Relaxed structures: amorphous In38Sn34W18Si10 oxide

A learned potential made each cell by melting and quenching, and DFT then relaxed it at 0 K.

A cell of the glass, with its volume free (In12O64Si3Sn11W6), relaxed in r2SCAN+rVV10:
96
Lattice="10.7314 0 0 0 10.7314 0 0 0 10.7314" pbc="T T T"
O 0.409 10.579 0.103
In 8.189 5.108 0.154
O 6.354 9.717 0.313
O 4.089 2.756 0.48
O 6.073 4.722 0.55
O 3.346 0.088 0.933
In 5.087 6.492 1.041
O 9.927 8.393 0.958
O 10.226 4.163 1.065
O 1.283 6.769 1.242
W 5.821 2.996 1.26
O 7.748 3.145 1.299
O 8.78 0.161 1.438
Sn 2.383 1.838 1.354
Si 2.303 8.068 1.39
Sn 9.583 2.339 1.609
O 6.135 1.191 1.667
O 3.884 8.204 1.73
W 10.364 10.004 1.661
O 0.569 1.312 2.127
O 8.047 5.95 2.085
In 5.076 10.124 2.232
In 0.835 5.036 2.336
O 2.355 3.567 2.422
O 1.513 9.123 2.367
O 5.058 3.452 2.808
O 4.785 6.058 3.011
O 8.939 2.038 3.485
O 6.336 8.806 3.503
O 10.131 9.939 3.495
O 3.74 0.157 3.714
Sn 3.597 4.531 3.819
W 8.482 5.591 3.756
O 10.142 4.777 3.941
O 2.015 5.86 3.881
O 9.615 7.19 4.003
O 7.579 4.057 4.173
In 8.434 9.002 4.278
In 2.245 9.462 4.302
Sn 5.416 7.238 4.522
O 5.956 1.998 4.835
W 7.737 2.138 4.849
O 7.331 6.584 4.818
O 3.165 3.051 5.146
O 7.94 0.327 5.181
O 3.727 8.173 5.166
O 0.541 2.285 5.313
O 4.683 5.345 5.341
In 0.431 6.419 5.308
In 4.13 1.083 5.627
O 0.863 8.451 5.766
O 2.113 10.623 6.02
O 8.489 8.733 6.299
O 8.247 2.81 6.448
W 1.623 3.038 6.397
O 1.438 4.838 6.402
O 5.859 7.41 6.585
O 5.238 10.255 6.589
O 9.633 5.939 6.729
Sn 4.33 8.514 7.139
In 7.333 10.237 7.098
Sn 4.968 5.026 7.232
In 7.903 6.998 7.268
W 0.94 9.678 7.259
O 2.894 1.999 7.352
O 10.396 0.237 7.504
O 5.335 3.003 7.502
O 6.819 5.186 7.876
O 3.74 6.528 7.901
O 0.469 2.974 8.007
O 2.603 8.864 7.978
Sn 7.242 3.019 8.246
In 10.322 4.868 8.335
O 7.628 1.009 8.433
O 0.108 8.512 8.449
O 1.714 0.111 8.691
O 3.454 4.3 8.652
O 7.379 8.732 8.686
O 4.542 0.547 9.121
Sn 3.96 2.399 9.128
O 1.325 5.96 9.123
O 8.683 3.928 9.211
Si 2.95 5.791 9.169
Sn 0.269 1.357 9.284
O 4.795 8.634 9.268
O 9.454 6.341 9.724
Sn 3.222 9.986 9.755
Si 6.334 8.547 9.904
O 6.184 2.511 9.983
O 1.887 2.261 10.186
Sn 0.273 7.471 10.156
O 9.4 1.779 10.361
In 7.4 0.728 10.513
O 3.474 6.081 10.622
O 6.627 7.13 10.599
O 2.06 8.53 10.556

A cell of the glass, with its volume free (In12O64Si3Sn11W6), relaxed in r2SCAN+rVV10:
96
Lattice="10.8131 0 0 0 10.8131 0 0 0 10.8131" pbc="T T T"
W 2.712 2.323 0.068
In 5.288 7.691 0.064
In 10.35 0.243 0.244
Sn 5.795 0.584 0.211
O 8.093 4.221 0.158
W 8.878 7.881 0.159
O 10.671 8.858 0.317
W 6.336 4.005 0.376
Sn 10.152 4.636 0.357
O 1.169 1.625 0.473
O 3.901 1.145 0.695
In 2.53 6.129 0.689
O 2.805 3.961 0.827
O 9.106 1.847 0.946
O 7.235 7.498 0.907
O 9.748 6.461 1.052
O 5.752 9.662 1.147
O 6.325 2.201 1.361
O 4.185 6.893 1.695
O 10.715 3.706 2.027
O 5.617 4.578 1.961
O 9.062 8.708 2.195
O 1.772 9.805 2.235
O 1.378 6.848 2.347
Sn 0.25 8.476 2.267
O 10.553 0.486 2.415
In 7.094 8.917 2.63
W 9.243 2.26 2.689
Si 1.261 0.351 2.927
O 2.281 1.647 2.908
O 8.156 3.672 2.882
O 8.037 1.105 3.414
In 6.256 2.819 3.435
Sn 4.694 5.878 3.381
In 1.298 3.605 3.58
O 2.769 5.104 3.633
O 6.045 7.38 3.725
O 4.677 1.503 3.812
O 10.438 2.386 4.201
O 0.415 8.238 4.28
O 6.434 9.913 4.304
Sn 1.7 6.679 4.483
O 1.399 0.23 4.587
O 5.614 4.559 4.578
W 3.266 1.021 4.738
O 0.216 5.279 4.831
O 3.646 7.175 4.789
O 3.682 10.048 4.795
Sn 5.041 8.627 4.969
O 2.507 2.838 5.138
O 9.474 10.209 5.097
In 7.58 0.415 5.41
O 6.59 2.276 5.481
O 8.571 4.407 5.612
In 10.69 1.03 5.847
Si 9.757 5.43 5.891
O 9.078 6.951 5.948
Sn 10.243 8.634 6.02
Sn 6.692 4.132 6.281
O 1.09 7.295 6.537
O 3.515 1.174 6.575
O 5.8 8.531 6.76
O 8.856 1.202 6.955
O 0.762 10.033 6.98
O 0.646 2.489 7.105
Sn 2.603 3.006 7.153
O 6.207 5.856 7.254
O 4.707 3.528 7.363
O 10.268 5.135 7.446
O 6.501 10.765 7.368
O 8.855 9.014 7.542
O 2.564 5.007 7.653
In 7.48 7.417 7.67
O 3.707 9.269 7.701
O 7.439 3.351 8.008
Si 5.36 9.631 8.085
In 5.844 1.908 8.21
In 9.536 2.859 8.183
W 1.965 9.469 8.241
Sn 1.013 6.093 8.269
In 4.568 5.373 8.515
Sn 8.396 10.696 8.568
O 1.249 8.022 8.993
O 10.081 0.728 9.118
O 2.788 2.489 9.107
O 6.105 8.546 9.11
O 4.898 0.055 9.197
O 8.731 7.002 9.411
O 1.974 10.592 9.523
O 7.249 1.121 9.711
O 10.617 3.489 9.722
O 3.636 6.802 9.76
O 5.284 3.025 10.04
O 0.91 5.752 10.244
O 5.871 5.53 10.255
O 8.434 9.604 10.354

A cell of the glass, with its volume free (In12O66Si4Sn11W6), relaxed in r2SCAN+rVV10:
99
Lattice="11.0085 0 0 0 11.0085 0 0 0 11.0085" pbc="T T T"
O 5.478 3.644 0.062
O 1.977 10.066 0.137
O 5.021 6.627 0.5
O 4.379 0.692 0.63
O 2.07 1.96 0.695
In 6.345 1.805 0.799
In 9.327 6.239 0.778
Sn 0.547 3.274 0.933
O 0.139 7.192 1.123
O 9.808 4.271 1.201
Sn 6.276 5.173 1.23
O 8.497 1.346 1.349
Si 9.115 10.83 1.346
O 2.449 7.633 1.633
Si 3.325 1.475 1.651
O 1.518 4.788 1.828
O 10.578 10.667 1.936
O 6.988 3.427 2.132
O 7.708 6.544 2.054
O 4.249 2.64 2.267
O 5.523 8.961 2.293
O 8.11 9.868 2.258
O 6.165 0.648 2.631
O 10.869 2.398 2.565
W 1.259 6.386 2.613
In 4.325 7.296 2.562
Sn 8.919 3.099 2.65
O 2.775 0.45 2.771
O 5.436 5.515 3.042
W 6.569 10.077 3.263
In 10.877 0.59 3.713
O 2.664 6.361 3.771
O 10.96 6.505 3.768
In 4.924 3.521 3.993
O 8.769 4.625 3.951
In 7.329 6.277 4.086
O 9.038 1.779 4.239
O 2.861 3.718 4.437
O 5.03 10.228 4.549
Sn 3.178 0.083 4.646
O 2.092 9.417 4.595
O 7.004 8.401 4.68
O 4.52 7.722 4.772
O 10.45 9.784 4.828
O 7.536 10.841 4.815
O 1.389 1.16 5.001
O 0.278 3.566 5.142
O 6.488 2.667 5.161
O 5.176 5.036 5.568
O 3.704 1.696 5.697
W 1.829 2.945 5.709
In 9.722 4.781 5.806
W 8.061 1.468 5.853
In 3.44 6.182 5.936
W 0.858 8.92 5.886
In 8.667 9.336 5.964
O 7.854 5.832 6.083
W 5.306 8.829 6.059
O 1.708 7.382 6.425
O 10.172 7.99 6.504
O 9.39 0.599 6.566
Sn 6.655 4.215 6.619
O 8.465 3.138 6.669
O 2.442 4.562 6.788
O 4.173 10.087 6.763
O 6.828 9.238 7.086
O 6.802 0.791 7.216
O 1.137 10.008 7.177
O 4.762 7.572 7.256
In 4.701 1.12 7.404
O 1.383 2.478 7.475
O 10.822 5.16 7.513
O 5.281 3.074 7.691
In 10.732 7.097 8.283
O 8.947 9.855 8.418
O 6.942 4.833 8.503
Sn 1.433 4.53 8.611
O 4.118 5.746 8.829
O 3.377 0.634 8.926
Sn 7.114 10.485 8.871
Sn 4.741 3.993 9.324
O 6.909 7.341 9.272
In 1.558 1.56 9.418
Si 7.708 5.951 9.386
O 10.857 0.499 9.55
O 2.875 3.411 9.491
O 9.264 6.403 9.538
Sn 4.96 7.389 9.524
O 1.257 6.368 9.569
O 10.975 8.768 9.628
Si 10.075 10.147 9.603
O 5.514 9.499 9.67
O 3.249 8.356 9.757
O 6.612 1.05 9.894
O 0.366 3.362 9.968
Sn 3.759 10.301 10.326
O 7.657 5.224 10.838
Sn 1.52 8.113 10.829
O 9 10.158 10.867

A cell of the glass, with its volume free (In14O69Si3Sn12W6), relaxed in r2SCAN+rVV10:
104
Lattice="11.2792 0 0 0 11.2792 0 0 0 11.2792" pbc="T T T"
O 3.945 7.306 0.012
Si 9.475 8.539 0.322
In 1.075 9.428 0.316
O 7.116 2.042 0.459
O 0.341 3.431 0.454
W 10.092 2.628 0.576
O 1.868 5.418 0.637
O 3.126 10.159 0.589
W 5.693 1.03 0.857
In 2.514 3.103 0.896
O 8.116 6.112 0.999
Si 6.743 9.325 1.024
O 10.539 7.675 1.188
O 8.322 9.151 1.291
Sn 3.726 8.348 1.631
O 4.455 1.9 1.719
O 5.338 4.65 1.703
O 6.352 10.83 1.701
O 8.99 3.597 1.834
O 1.726 8.195 1.925
O 5.853 8.318 1.919
O 1.743 1.496 2.083
O 10.353 1.53 2.133
Sn 7.277 4.807 2.141
O 0.215 10.366 2.149
O 2.884 4.112 2.712
Si 4.269 5.07 2.83
O 4.005 6.666 2.961
Sn 0.052 7.834 3.012
W 0.767 0.458 3.151
O 4.076 9.416 3.438
In 8.836 2.115 3.458
O 7.16 3.37 3.575
O 6.795 6.01 3.688
O 0.239 6.073 3.91
In 5.719 7.793 3.999
O 2.054 10.836 4.03
O 9.966 8.561 4.16
O 4.623 4.423 4.336
O 7.816 0.561 4.397
O 1.09 2.271 4.486
O 10.739 0.346 4.582
Sn 2.804 3.336 4.644
O 1.399 8.292 4.772
W 2.937 9.255 4.936
In 8.768 9.949 4.897
Sn 6.553 4.536 5.136
O 7.086 8.676 5.232
O 9.44 2.616 5.432
O 4.057 7.907 5.485
O 3.63 1.933 5.688
O 2.345 4.989 5.688
Sn 0.908 6.402 5.735
O 8.252 5.276 5.885
Sn 11.182 1.734 6.053
O 6.351 2.812 6.172
Sn 7.83 1.441 6.291
O 5.732 5.926 6.341
O 2.837 10.152 6.449
O 8.784 11 6.75
In 7.39 7.093 6.769
In 3.786 6.014 6.915
O 10.751 6.141 7.018
O 0.288 3.406 7.158
In 9.576 4.341 7.17
O 2.081 7.19 7.219
O 6.257 0.452 7.318
Sn 4.809 1.982 7.3
O 8.643 8.566 7.44
O 0.336 0.865 7.786
O 4.157 3.922 7.806
O 8.697 2.484 7.852
O 6.105 8.469 8.043
O 11.148 9.204 8.008
Sn 7.336 10.035 8.004
In 1.9 9.085 8.203
O 3.291 1.238 8.364
O 8.603 5.796 8.476
In 10.09 7.514 8.46
In 1.598 2.538 8.643
O 4.521 6.128 8.931
O 5.943 2.749 9.007
O 3.69 9.674 9.053
In 10.477 10.919 9.118
O 1.812 4.694 9.187
O 8.272 11.142 9.388
W 5.052 4.413 9.49
In 7.847 1.948 9.634
In 4.946 8.158 9.752
O 1.272 10.584 9.82
O 1.414 7.671 10.027
Sn 3.116 0.052 10.086
O 6.568 5.001 10.262
O 10.703 5.72 10.267
O 8.915 7.685 10.316
Sn 8.551 5.617 10.444
W 1.212 5.889 10.372
O 5.063 0.603 10.541
O 10.096 1.312 10.631
O 2.144 1.816 10.584
O 9.009 3.606 10.555
O 4.008 3.877 10.782
O 6.353 9.319 10.769
O 10.36 9.711 10.914

A cell of the glass, with its volume free (In12O64Si3Sn11W6), relaxed in r2SCAN+rVV10:
96
Lattice="10.7246 0 0 0 10.7246 0 0 0 10.7246" pbc="T T T"
O 10.638 2.504 0.219
O 4.712 3.982 0.191
O 5.449 9.408 0.287
O 7.573 3.764 0.388
In 0.447 6.144 0.396
O 8.683 9.424 0.383
O 4.684 1.362 0.808
O 3.027 7.757 0.79
Sn 1.541 9.183 1
W 8.193 7.812 1.074
O 0.576 0.174 1.309
O 1.998 5.122 1.334
O 10.009 4.69 1.384
Si 8.434 4.408 1.597
O 7.693 5.877 1.613
W 4.866 10.534 1.575
In 1.034 3.283 1.73
O 9.776 7.28 1.672
O 5.31 6.126 1.888
Sn 3.404 6.232 2.14
O 3.294 9.953 2.37
O 7.139 8.193 2.479
O 2.669 2.17 2.69
O 1.168 8.266 2.736
O 6.028 10.58 2.856
In 10.207 0.657 3.085
O 8.156 3.766 3.05
O 5.386 2.516 3.457
O 0.016 2.724 3.485
O 9.42 9.399 3.483
O 8.229 1.046 3.586
O 3.48 4.543 3.638
In 6.684 6.279 3.57
O 3.228 7.119 3.945
In 10.225 7.525 3.931
W 3.675 2.698 4.038
O 0.557 5.636 4.003
Sn 2.446 9.001 4.078
O 8.708 6.138 4.307
In 7.569 9.789 4.28
O 1.3 10.718 4.308
Sn 9.738 4.313 4.359
Sn 6.984 2.155 4.635
O 6.083 8.169 4.975
O 5.995 5.226 5.125
In 2.311 5.454 5.131
O 3.597 1.204 5.163
O 6.524 0.343 5.542
O 0.693 8.56 5.476
O 8.311 3.368 5.625
O 3.686 9.179 5.613
O 2.675 3.353 5.658
Si 0.548 10.201 5.691
O 9.96 0.38 5.853
O 8.535 8.557 6.055
O 10.695 3.921 6.161
O 5.854 2.838 6.278
W 4.963 8.141 6.405
O 4.119 6.564 6.647
Sn 6.91 4.598 6.713
Sn 2.506 1.653 6.851
In 9.787 2.135 7.002
O 1.558 5.893 6.952
O 1.567 10.439 6.959
O 8.607 5.853 7.16
In 5.892 0.967 7.408
O 6.576 7.209 7.412
W 8.295 7.803 7.598
O 7.956 1.502 7.81
Sn 10.5 5.185 7.753
O 5.163 9.32 7.811
O 0.986 2.026 8.103
O 10.095 7.435 8.108
O 3.905 1.301 8.172
Sn 2.937 5.884 8.439
O 2.663 7.901 8.396
O 3.617 3.941 8.481
In 0.912 8.921 8.522
O 9.464 3.63 8.585
O 8.071 9.382 8.626
O 6.72 4.411 8.687
O 10.294 10.533 9.189
O 1.09 5.322 9.333
O 5.86 1.984 9.374
Sn 7.826 2.739 9.423
O 4.547 6.46 9.553
In 4.11 8.53 9.707
W 4.187 2.743 9.775
Si 8.756 10.382 9.761
Sn 0.943 1.141 10.042
O 2.235 10.169 10.016
O 7.599 7.132 10.185
O 8.207 1.008 10.385
O 0.462 8.09 10.448
O 2.587 2.27 10.485
In 6.148 5.515 10.545

A cell of the glass, with its volume free (In12O66Si4Sn11W6), relaxed in r2SCAN+rVV10:
99
Lattice="11.0461 0 0 0 11.0461 0 0 0 11.0461" pbc="T T T"
O 7.873 0.556 0.409
In 1.117 1.086 0.826
O 6.602 2.928 0.835
O 2.441 7.582 0.805
O 5.845 9.86 0.914
In 9.216 10.043 1.144
In 4.524 2.917 1.223
O 2.705 4.283 1.29
O 5.507 6.988 1.31
O 10.678 8.091 1.37
O 2.238 10.325 1.436
O 8.018 8.29 1.558
W 1.309 8.725 1.606
In 9.781 6.167 1.766
O 2.769 1.881 2.009
W 6.214 8.402 1.957
Sn 7.236 1.525 2.185
O 0.251 2.473 2.266
O 10.883 10.542 2.305
O 0.457 5.183 2.498
O 5.316 1.305 2.577
W 1.467 3.727 2.608
In 3.758 11.041 2.743
O 5.137 4.173 2.888
O 8.17 10.933 2.937
O 4.814 9.194 3.053
O 1.55 8.338 3.319
O 8.709 6.158 3.414
O 7.965 2.737 3.573
O 6.814 7.974 3.906
Sn 9.82 10.743 4.066
O 9.376 8.73 4.236
O 1.966 3.719 4.331
Si 8.359 7.449 4.274
W 5.07 4.185 4.652
O 3.108 10.496 4.676
O 9.98 1.594 4.882
Si 8.602 2.537 5.077
O 3.968 5.5 5.084
In 5.164 8.838 5.064
Sn 1.708 8.986 5.242
O 0.453 10.469 5.177
O 4.291 2.686 5.324
O 3.302 7.928 5.445
O 6.562 4.659 5.456
O 9.135 3.862 5.825
O 5.631 10.717 5.828
O 8.487 7.047 5.87
O 7.498 1.774 6.013
In 3.802 0.772 6.143
O 0.217 7.838 6.063
O 9.086 10.583 6.074
O 1.851 1.735 6.294
Sn 2.215 3.636 6.493
O 1.806 5.599 6.508
O 5.491 7.341 6.544
In 0.026 0.782 6.705
Sn 9.508 8.694 6.71
Sn 7.252 0.037 6.946
In 8.054 5.183 6.911
Sn 3.629 6.573 6.928
O 7.629 9.097 7.443
O 3.933 4.382 7.511
Sn 0.555 6.559 7.777
O 2.142 7.909 7.802
O 2.996 10.669 7.753
O 4.285 1.816 8.041
O 10.268 2.061 8.076
O 10.243 4.99 8.096
O 10.82 10.192 8.078
O 10.026 7.61 8.333
Sn 6.128 7.931 8.336
O 1.409 3.614 8.36
Si 4.744 3.329 8.529
O 6.333 3.516 8.476
O 7.394 6.32 8.477
O 5.505 10.013 8.537
O 7.657 0.606 8.818
O 4.315 7.021 8.912
W 10.523 3.455 9.132
W 3.773 0.137 9.318
O 1.551 6.176 9.602
Si 10.785 10.006 9.697
Sn 2.628 7.924 9.781
O 8.95 3.357 9.942
In 8.703 7.236 9.935
In 7.174 2.344 9.973
O 4.183 3.588 10.076
O 6.918 8.361 10.119
O 2.52 1.073 10.173
In 2.267 4.343 10.219
O 9.349 9.335 10.205
O 3.615 9.612 10.224
Sn 6.717 10.394 10.181
O 5.274 0.893 10.278
O 0.964 9.077 10.309
O 10.76 0.309 10.615
O 0.515 3.213 10.657
O 9.642 5.764 10.895
